Relaxed structures: R-3c IrF3(0001) on P63/mmc MoTe2(0001)

4 cells of IrF3(0001) on 7 of MoTe2(0001), with [2-1-10] along [5-4-10]; the film is strained by −4.0% and −4.0% in the plane and +5.5% along its normal. The learned potential PET-MAD placed the film on the substrate, for up to three pairs of terminations. DFT then relaxed up to 6 Å on each side of the interface, with the rest of the substrate held and the rest of the film rigid, and the same atoms of each slab alone.

The interface (96 F, 32 Ir, 28 Mo and 56 Te atoms), relaxed in r2SCAN+rVV10:
212
Lattice="-1.7729 9.2123 0 -7.0916 -6.1415 0 0 0 60.48" pbc="T T F"
Te -7.097 -2.047 7.841
Te -3.551 -2.047 7.841
Te -5.324 1.024 7.841
Te -1.778 1.024 7.841
Te -7.097 4.094 7.841
Te -3.551 4.094 7.841
Te -1.778 7.165 7.841
Mo -7.099 -4.094 9.631
Mo -5.326 -1.023 9.631
Mo -1.78 -1.023 9.631
Mo -7.099 2.048 9.631
Mo -3.553 2.048 9.631
Mo -5.326 5.119 9.631
Mo -1.78 5.119 9.631
Te -7.098 -2.047 11.425
Te -3.552 -2.047 11.425
Te -5.325 1.023 11.425
Te -1.779 1.023 11.425
Te -7.098 4.094 11.425
Te -3.552 4.094 11.425
Te -1.779 7.165 11.425
Te -7.092 -4.094 14.903
Te -5.319 -1.024 14.903
Te -1.773 -1.024 14.903
Te -7.092 2.047 14.903
Te -3.546 2.047 14.903
Te -5.319 5.118 14.903
Te -1.773 5.118 14.903
Mo -7.092 -2.047 16.698
Mo -3.546 -2.047 16.698
Mo -5.319 1.024 16.698
Mo -1.773 1.024 16.698
Mo -7.092 4.094 16.698
Mo -3.546 4.094 16.698
Mo -1.773 7.165 16.698
Te -7.092 -4.094 18.493
Te -5.319 -1.024 18.493
Te -1.773 -1.024 18.493
Te -7.092 2.047 18.493
Te -3.546 2.047 18.493
Te -5.319 5.118 18.493
Te -1.773 5.118 18.493
Te -7.092 -2.047 22.022
Te -3.546 -2.047 22.022
Te -5.319 1.024 22.022
Te -1.773 1.024 22.022
Te -7.092 4.094 22.022
Te -3.546 4.094 22.022
Te -1.773 7.165 22.022
Mo -7.092 -4.094 23.818
Mo -5.319 -1.024 23.818
Mo -1.773 -1.024 23.818
Mo -7.092 2.047 23.818
Mo -3.546 2.047 23.818
Mo -5.319 5.118 23.818
Mo -1.773 5.118 23.818
Te -7.092 -2.047 25.613
Te -3.546 -2.047 25.613
Te -5.319 1.024 25.613
Te -1.773 1.024 25.613
Te -7.092 4.094 25.613
Te -3.546 4.094 25.613
Te -1.773 7.165 25.613
Te -5.327 5.094 29.011
Te -7.048 -4.069 29.062
Te -1.725 -1.05 29.101
Te -5.337 -1.038 29.1
Te -3.555 2.053 29.131
Te -1.793 5.177 29.121
Te -7.069 2.012 29.227
Mo -3.535 -2.134 30.837
Mo -1.689 1.033 30.844
Mo -7.155 -2.043 30.895
Mo -7.046 4.177 30.915
Mo -3.616 4.193 30.887
Mo -5.251 0.915 30.952
Mo -1.806 7.142 30.98
Te -3.428 2.14 32.605
Te -7.079 -4.111 32.718
Te -5.309 -1.27 32.705
Te -1.971 -0.9 32.674
Te -6.977 2.111 32.715
Te -5.306 5.15 32.777
Te -1.802 5.064 32.833
Ir -5.096 0.913 34.027
Ir -1.829 7.388 33.965
F -6.943 -2.799 35.239
F -0.912 0.481 35.203
F -2.473 2.513 35.181
F -6.977 3.886 35.169
F -4.415 -2.374 35.287
F -3.543 0.078 35.316
F -3.404 7.07 35.35
F -4.214 4.641 35.42
F -6.18 -0.243 35.458
F -5.066 2.165 35.615
F -1.645 5.134 35.613
F -7.988 1.485 35.755
Ir -2.279 1.078 36.444
Ir -5.817 -1.907 36.499
Ir -6.68 2.651 36.636
Ir -3.148 5.635 36.651
F -5.51 -3.527 37.643
F -1.079 2.146 37.641
F -1.953 -0.445 37.739
F -8.259 3.126 37.744
F -7.268 -1.499 37.844
F -4.649 -0.873 37.777
F -3.727 1.576 37.786
F -5.486 3.775 37.767
F -4.71 6.172 37.806
F -2.755 4.121 37.869
F -2.044 6.768 37.903
F -6.299 1.19 37.978
Ir -6.719 -4.504 38.919
Ir -3.17 -1.442 38.971
Ir -7.584 0.085 39.021
Ir -4.037 3.134 38.996
F -6.962 -2.94 40.158
F -4.41 -2.452 40.178
F -6.081 -0.51 40.187
F -3.407 0.138 40.177
F -0.837 0.624 40.161
F -7.835 1.674 40.198
F -5.301 2.175 40.216
F -2.554 2.555 40.201
F -7.011 4.147 40.157
F -4.293 4.717 40.194
F -1.766 5.21 40.176
F -3.465 7.187 40.195
Ir -4.937 0.598 41.379
Ir -1.391 3.669 41.379
Ir -5.823 5.204 41.379
Ir -2.278 8.275 41.379
F -5.585 -3.541 42.571
F -7.315 -1.377 42.576
F -4.575 -0.964 42.574
F -2.039 -0.47 42.571
F -6.471 1.066 42.571
F -3.769 1.693 42.576
F -1.029 2.107 42.574
F -8.202 3.229 42.576
F -5.461 3.642 42.574
F -2.926 4.136 42.571
F -4.656 6.3 42.576
F -1.915 6.713 42.574
Ir -5.824 -1.961 43.772
Ir -2.278 1.11 43.772
Ir -6.71 2.645 43.772
Ir -3.164 5.716 43.772
F -7.073 -2.956 44.973
F -4.333 -2.545 44.968
F -6.061 -0.38 44.969
F -3.527 0.114 44.973
F -0.787 0.526 44.968
F -7.959 1.65 44.973
F -5.219 2.061 44.968
F -2.516 2.691 44.969
F -6.948 4.226 44.969
F -4.413 4.721 44.973
F -1.673 5.132 44.968
F -3.402 7.297 44.969
Ir -6.71 -4.52 46.165
Ir -3.164 -1.449 46.165
Ir -7.596 0.086 46.165
Ir -4.051 3.157 46.165
F -5.542 -3.425 47.362
F -7.234 -1.475 47.359
F -4.699 -0.982 47.356
F -1.996 -0.354 47.362
F -6.429 1.182 47.362
F -3.688 1.595 47.359
F -1.153 2.089 47.356
F -8.12 3.131 47.359
F -5.585 3.625 47.356
F -2.883 4.252 47.362
F -4.575 6.201 47.359
F -2.039 6.695 47.356
Ir -4.918 0.607 48.556
Ir -1.393 3.67 48.586
Ir -5.826 5.205 48.586
Ir -2.259 8.284 48.556
F -0.715 0.75 49.614
F -5.147 2.286 49.614
F -6.888 -2.979 49.671
F -3.363 0.094 49.71
F -7.795 1.629 49.71
F -4.229 4.698 49.671
F -6.138 -0.354 49.821
F -2.605 2.617 49.846
F -7.038 4.152 49.846
F -3.479 7.323 49.821
F -4.316 -2.478 49.869
F -1.657 5.199 49.869
Ir -2.041 1.11 51.025
Ir -6.474 2.646 51.025
Ir -5.872 -1.967 51.056
Ir -3.213 5.71 51.056
F -0.88 2.243 51.942
F -5.312 3.778 51.942
F -5.578 -3.499 52.127
F -2.919 4.178 52.127
F -7.352 -1.21 52.183
F -1.144 -0.261 52.197
F -5.576 1.275 52.197
F -4.693 6.467 52.183
Ir -3.059 -0.764 52.397
Ir -7.491 0.771 52.397
F -4.958 -1.105 52.608
F -2.299 6.572 52.608
F -3.202 1.25 52.667
F -7.634 2.785 52.667

The strained slab of R-3c IrF3(0001) alone (96 F and 32 Ir atoms), relaxed in r2SCAN+rVV10:
128
Lattice="-1.7729 9.2123 0 -7.0916 -6.1415 0 0 0 32" pbc="T T F"
F -2.857 0.184 6.649
F -0.356 1.106 6.579
Ir -1.125 -0.229 7.588
Ir -4.447 0.248 7.891
F -5.208 2.145 7.992
F -4.405 -1.782 8.052
F -8.22 2.028 8.133
F -3.604 7.216 8.132
F -6.982 -2.794 8.212
F -2.58 2.57 8.247
F -6.941 4.228 8.187
F -4.365 4.777 8.304
F -1.69 5.316 8.337
F -6.267 -0.144 8.52
Ir -2.436 0.979 9.195
Ir -6.714 2.714 9.287
Ir -3.177 5.728 9.388
Ir -5.907 -1.877 9.457
F -5.489 -3.527 10.504
F -2.044 -0.487 10.535
F -1.086 2.062 10.483
F -8.224 3.167 10.49
F -5.5 3.688 10.541
F -6.411 1.179 10.649
F -3.815 1.595 10.614
F -2.807 4.189 10.604
F -4.713 6.175 10.641
F -1.973 6.825 10.587
F -7.368 -1.603 10.764
F -4.75 -0.845 10.775
Ir -6.716 -4.52 11.737
Ir -3.195 -1.456 11.834
Ir -7.612 0.095 11.815
Ir -4.045 3.16 11.792
F -6.959 -2.986 13.011
F -6.151 -0.493 13.048
F -3.402 0.133 13.021
F -0.851 0.606 12.966
F -7.855 1.706 12.969
F -5.288 2.159 13.004
F -2.568 2.584 13.013
F -6.992 4.145 12.976
F -4.3 4.742 12.998
F -1.762 5.225 13.012
F -3.424 7.177 12.98
F -4.428 -2.43 13.055
Ir -4.939 0.598 14.204
Ir -1.393 3.669 14.204
Ir -5.825 5.204 14.204
Ir -2.28 8.275 14.204
F -5.587 -3.541 15.396
F -7.317 -1.378 15.401
F -4.577 -0.964 15.399
F -2.041 -0.47 15.396
F -6.474 1.065 15.396
F -3.772 1.693 15.401
F -1.031 2.107 15.399
F -8.204 3.228 15.401
F -5.463 3.642 15.399
F -2.928 4.136 15.396
F -4.658 6.299 15.401
F -1.917 6.713 15.399
Ir -5.826 -1.961 16.597
Ir -2.28 1.109 16.597
Ir -6.712 2.645 16.597
Ir -3.166 5.716 16.597
F -7.075 -2.957 17.797
F -4.335 -2.545 17.793
F -6.063 -0.38 17.794
F -3.529 0.114 17.797
F -0.789 0.526 17.793
F -7.961 1.649 17.797
F -5.221 2.061 17.793
F -2.518 2.69 17.794
F -6.95 4.226 17.794
F -4.415 4.72 17.797
F -1.676 5.132 17.793
F -3.404 7.296 17.794
Ir -6.712 -4.52 18.99
Ir -3.166 -1.449 18.99
Ir -7.598 0.086 18.99
Ir -4.053 3.157 18.99
F -5.544 -3.425 20.186
F -7.236 -1.476 20.184
F -4.701 -0.982 20.181
F -1.998 -0.354 20.186
F -6.431 1.181 20.186
F -3.69 1.595 20.184
F -1.155 2.089 20.181
F -8.123 3.13 20.184
F -5.587 3.624 20.181
F -2.885 4.252 20.186
F -4.577 6.201 20.184
F -2.041 6.695 20.181
Ir -4.92 0.607 21.38
Ir -1.395 3.669 21.411
Ir -5.828 5.205 21.411
Ir -2.261 8.284 21.38
F -0.717 0.75 22.439
F -5.149 2.285 22.439
F -6.89 -2.979 22.496
F -3.365 0.093 22.535
F -7.797 1.629 22.535
F -4.231 4.698 22.496
F -6.141 -0.355 22.645
F -3.481 7.322 22.645
F -4.318 -2.479 22.694
F -2.607 2.616 22.671
F -7.04 4.152 22.671
F -1.659 5.198 22.694
Ir -2.043 1.11 23.85
Ir -6.476 2.645 23.85
Ir -5.875 -1.968 23.881
Ir -3.215 5.709 23.881
F -0.882 2.242 24.767
F -5.314 3.778 24.767
F -5.58 -3.5 24.952
F -7.354 -1.21 25.007
F -1.146 -0.261 25.022
F -5.578 1.274 25.022
F -2.921 4.177 24.952
F -4.695 6.467 25.007
Ir -3.061 -0.765 25.222
Ir -7.493 0.771 25.222
F -4.96 -1.106 25.432
F -2.301 6.571 25.432
F -3.204 1.25 25.491
F -7.636 2.785 25.491

The interface (96 F, 32 Ir, 28 Mo and 56 Te atoms), relaxed in r2SCAN+rVV10:
212
Lattice="-1.7729 9.2123 0 -7.0916 -6.1415 0 0 0 60.48" pbc="T T F"
Te -7.097 -2.047 6.679
Te -3.551 -2.047 6.679
Te -5.324 1.024 6.679
Te -1.778 1.024 6.679
Te -7.097 4.094 6.679
Te -3.551 4.094 6.679
Te -1.778 7.165 6.679
Mo -7.099 -4.094 8.469
Mo -5.326 -1.023 8.469
Mo -1.78 -1.023 8.469
Mo -7.099 2.048 8.469
Mo -3.553 2.048 8.469
Mo -5.326 5.119 8.469
Mo -1.78 5.119 8.469
Te -7.098 -2.047 10.262
Te -3.552 -2.047 10.262
Te -5.325 1.023 10.262
Te -1.779 1.023 10.262
Te -7.098 4.094 10.262
Te -3.552 4.094 10.262
Te -1.779 7.165 10.262
Te -7.092 -4.094 13.74
Te -5.319 -1.024 13.74
Te -1.773 -1.024 13.74
Te -7.092 2.047 13.74
Te -3.546 2.047 13.74
Te -5.319 5.118 13.74
Te -1.773 5.118 13.74
Mo -7.092 -2.047 15.536
Mo -3.546 -2.047 15.536
Mo -5.319 1.024 15.536
Mo -1.773 1.024 15.536
Mo -7.092 4.094 15.536
Mo -3.546 4.094 15.536
Mo -1.773 7.165 15.536
Te -7.092 -4.094 17.331
Te -5.319 -1.024 17.331
Te -1.773 -1.024 17.331
Te -7.092 2.047 17.331
Te -3.546 2.047 17.331
Te -5.319 5.118 17.331
Te -1.773 5.118 17.331
Te -7.092 -2.047 20.86
Te -3.546 -2.047 20.86
Te -5.319 1.024 20.86
Te -1.773 1.024 20.86
Te -7.092 4.094 20.86
Te -3.546 4.094 20.86
Te -1.773 7.165 20.86
Mo -7.092 -4.094 22.655
Mo -5.319 -1.024 22.655
Mo -1.773 -1.024 22.655
Mo -7.092 2.047 22.655
Mo -3.546 2.047 22.655
Mo -5.319 5.118 22.655
Mo -1.773 5.118 22.655
Te -7.092 -2.047 24.451
Te -3.546 -2.047 24.451
Te -5.319 1.024 24.451
Te -1.773 1.024 24.451
Te -7.092 4.094 24.451
Te -3.546 4.094 24.451
Te -1.773 7.165 24.451
Te -7.067 2.01 27.848
Te -7.122 -4.144 27.947
Te -5.298 -1.106 27.902
Te -5.323 5.124 27.912
Te -1.791 -1.011 27.979
Te -3.538 1.99 27.972
Te -1.743 5.095 27.957
Mo -7.013 -2.105 29.748
Mo -5.383 0.895 29.696
Mo -7.084 4.008 29.676
Mo -3.592 4.094 29.707
Mo -1.728 7.226 29.689
Mo -3.555 -2.065 29.779
Mo -1.749 0.989 29.784
Te -3.661 2.003 31.42
Te -1.755 5.103 31.366
Te -7.049 2.038 31.501
Te -5.389 5.067 31.514
Te -6.992 -4.122 31.573
Te -5.302 -1.065 31.611
Te -1.711 -1.297 31.731
Ir -1.879 1.006 32.905
Ir -2.446 6.235 33.491
F -3.905 4.856 33.927
F -7.902 1.27 33.963
F -4.805 2.444 33.964
F -6.664 -3.022 34.108
F -3.788 -2.216 34.193
F -2.193 2.723 34.167
F -6.886 4.133 34.173
F -5.935 -0.343 34.318
F -3.2 0.319 34.357
F -0.549 0.538 34.418
F -1.356 4.998 34.698
F -2.97 7.429 34.995
Ir -3.726 3.335 35.301
Ir -6.421 -4.405 35.411
Ir -2.931 -1.204 35.61
Ir -7.282 0.155 35.591
F -5.258 3.89 36.502
F -5.225 -3.282 36.559
F -4.554 -0.697 36.618
F -6.123 1.445 36.583
F -3.5 1.832 36.596
F -0.844 2.319 36.645
F -2.689 4.342 36.744
F -7.873 3.34 36.758
F -4.329 6.451 36.782
F -6.863 -1.238 36.931
F -1.858 -0.119 36.94
F -1.638 6.769 36.956
Ir -4.714 0.849 37.864
Ir -1.139 3.833 37.914
Ir -5.574 5.358 37.852
Ir -2.027 8.461 37.952
F -2.43 2.808 39.048
F -6.838 4.351 39.046
F -6.736 -2.881 39.102
F -4.074 -2.293 39.093
F -5.903 -0.165 39.134
F -3.272 0.229 39.131
F -0.528 0.868 39.081
F -7.593 1.715 39.087
F -4.941 2.403 39.101
F -4.115 4.809 39.113
F -3.292 7.487 39.145
F -1.374 5.37 39.174
Ir -5.591 -1.772 40.302
Ir -2.045 1.299 40.302
Ir -6.477 2.834 40.302
Ir -2.931 5.905 40.302
F -5.226 -3.331 41.497
F -7.121 -1.311 41.499
F -4.427 -0.678 41.502
F -1.68 -0.26 41.497
F -6.112 1.275 41.497
F -3.576 1.76 41.499
F -0.881 2.393 41.502
F -8.008 3.295 41.499
F -5.313 3.928 41.502
F -2.566 4.346 41.497
F -4.462 6.366 41.499
F -1.768 6.999 41.502
Ir -6.477 -4.331 42.694
Ir -2.932 -1.26 42.694
Ir -7.364 0.275 42.694
Ir -3.818 3.346 42.694
F -6.721 -2.746 43.886
F -4.182 -2.26 43.891
F -5.87 -0.307 43.889
F -3.175 0.325 43.886
F -0.637 0.811 43.891
F -7.607 1.861 43.886
F -5.069 2.347 43.891
F -2.324 2.764 43.889
F -6.756 4.299 43.889
F -4.061 4.931 43.886
F -1.523 5.417 43.891
F -3.21 7.37 43.889
Ir -4.704 0.787 45.087
Ir -1.158 3.858 45.087
Ir -5.591 5.393 45.087
Ir -2.045 8.464 45.087
F -5.348 -3.358 46.284
F -7.086 -1.19 46.288
F -4.339 -0.772 46.283
F -1.803 -0.287 46.284
F -6.235 1.248 46.284
F -3.541 1.881 46.288
F -0.794 2.299 46.283
F -7.973 3.417 46.288
F -5.226 3.834 46.283
F -2.689 4.319 46.284
F -4.427 6.487 46.288
F -1.68 6.905 46.283
Ir -5.59 -1.779 47.517
Ir -2.037 1.294 47.475
Ir -6.476 2.827 47.517
Ir -2.923 5.901 47.475
F -0.516 0.712 48.599
F -2.319 2.898 48.631
F -1.403 5.318 48.599
F -3.206 7.504 48.631
F -6.808 -2.802 48.725
F -3.233 0.232 48.669
F -7.694 1.804 48.725
F -4.12 4.838 48.669
F -4.155 -2.351 48.813
F -5.824 -0.231 48.773
F -5.042 2.255 48.813
F -6.711 4.375 48.773
Ir -6.501 -4.376 49.928
Ir -7.388 0.23 49.928
Ir -2.935 -1.256 49.974
Ir -3.822 3.35 49.974
F -1.016 2.186 51.041
F -1.903 6.792 51.041
F -7.158 -1.366 51.061
F -1.675 -0.167 51.084
F -8.044 3.24 51.061
F -2.562 4.439 51.084
F -5.419 -3.492 51.213
F -6.305 1.114 51.213
F -4.086 -1.147 51.443
F -4.973 3.459 51.443
Ir -1.188 3.605 52.351
Ir -2.075 8.211 52.351
F -1.137 2.385 53.794
F -2.023 6.992 53.794

The strained slab of R-3c IrF3(0001) alone (96 F and 32 Ir atoms), relaxed in r2SCAN+rVV10:
128
Lattice="-1.7729 9.2123 0 -7.0916 -6.1415 0 0 0 34.56" pbc="T T F"
F -3.898 0.38 6.716
F -1.845 -1.32 6.774
Ir -2.349 0.388 7.715
Ir -2.871 6.487 8.016
F -4.13 4.875 8.121
F -8.226 1.395 8.179
F -6.063 -0.328 8.329
F -0.462 0.661 8.254
F -5.072 2.337 8.318
F -2.523 2.328 8.258
F -4.04 -2.269 8.377
F -6.829 4.291 8.427
F -6.864 -2.878 8.468
F -1.622 5.107 8.647
Ir -2.731 -1.351 9.326
Ir -3.868 3.287 9.416
Ir -6.471 -4.373 9.514
Ir -7.389 0.141 9.582
F -4.345 -0.728 10.61
F -6.167 1.32 10.634
F -3.504 1.751 10.614
F -5.322 -3.287 10.732
F -1.653 -0.282 10.667
F -0.926 2.267 10.716
F -5.317 3.853 10.67
F -4.351 6.36 10.745
F -7.86 3.287 10.769
F -2.682 4.315 10.773
F -6.891 -1.262 10.886
F -1.766 6.768 10.902
Ir -4.689 0.758 11.865
Ir -1.144 3.817 11.943
Ir -5.584 5.373 11.924
Ir -2.009 8.418 11.964
F -6.737 -2.89 13.14
F -4.046 -2.271 13.142
F -5.891 -0.222 13.142
F -3.192 0.205 13.093
F -0.503 0.831 13.111
F -4.959 2.326 13.106
F -2.413 2.801 13.101
F -6.828 4.359 13.127
F -4.094 4.796 13.136
F -7.639 1.698 13.184
F -1.363 5.377 13.177
F -3.279 7.444 13.154
Ir -5.571 -1.798 14.335
Ir -2.026 1.273 14.335
Ir -6.458 2.808 14.335
Ir -2.912 5.879 14.335
F -5.207 -3.357 15.53
F -7.102 -1.337 15.532
F -4.408 -0.704 15.535
F -1.661 -0.286 15.53
F -6.093 1.249 15.53
F -3.556 1.734 15.532
F -0.862 2.367 15.535
F -7.989 3.269 15.532
F -5.294 3.902 15.535
F -2.547 4.32 15.53
F -4.443 6.34 15.532
F -1.748 6.973 15.535
Ir -6.458 -4.357 16.728
Ir -2.912 -1.286 16.728
Ir -7.345 0.249 16.728
Ir -3.799 3.32 16.728
F -6.702 -2.772 17.919
F -4.163 -2.285 17.924
F -5.851 -0.333 17.922
F -3.156 0.299 17.919
F -0.617 0.785 17.924
F -7.588 1.835 17.919
F -5.05 2.321 17.924
F -2.305 2.738 17.922
F -6.737 4.273 17.922
F -4.042 4.905 17.919
F -1.504 5.391 17.924
F -3.191 7.344 17.922
Ir -4.685 0.761 19.12
Ir -1.139 3.832 19.12
Ir -5.571 5.367 19.12
Ir -2.026 8.438 19.12
F -5.329 -3.384 20.318
F -7.067 -1.216 20.321
F -4.32 -0.798 20.316
F -1.783 -0.313 20.318
F -6.216 1.222 20.318
F -3.521 1.855 20.321
F -0.774 2.273 20.316
F -7.954 3.391 20.321
F -5.207 3.808 20.316
F -2.67 4.293 20.318
F -4.408 6.461 20.321
F -1.661 6.879 20.316
Ir -2.018 1.268 21.509
Ir -2.904 5.874 21.509
Ir -5.57 -1.805 21.55
Ir -6.457 2.801 21.55
F -0.497 0.686 22.633
F -1.383 5.292 22.633
F -3.214 0.206 22.703
F -2.3 2.872 22.665
F -4.1 4.812 22.703
F -3.186 7.478 22.665
F -6.788 -2.828 22.759
F -4.136 -2.377 22.846
F -5.805 -0.257 22.806
F -7.675 1.778 22.759
F -5.022 2.229 22.846
F -6.692 4.349 22.806
Ir -6.482 -4.402 23.961
Ir -2.916 -1.282 24.008
Ir -7.369 0.204 23.961
Ir -3.802 3.324 24.008
F -7.138 -1.392 25.094
F -1.656 -0.193 25.117
F -0.997 2.16 25.074
F -8.025 3.214 25.094
F -2.542 4.413 25.117
F -1.884 6.766 25.074
F -5.399 -3.518 25.246
F -6.286 1.088 25.246
F -4.067 -1.173 25.476
F -4.953 3.433 25.476
Ir -1.169 3.579 26.384
Ir -2.055 8.185 26.384
F -1.118 2.359 27.827
F -2.004 6.965 27.827
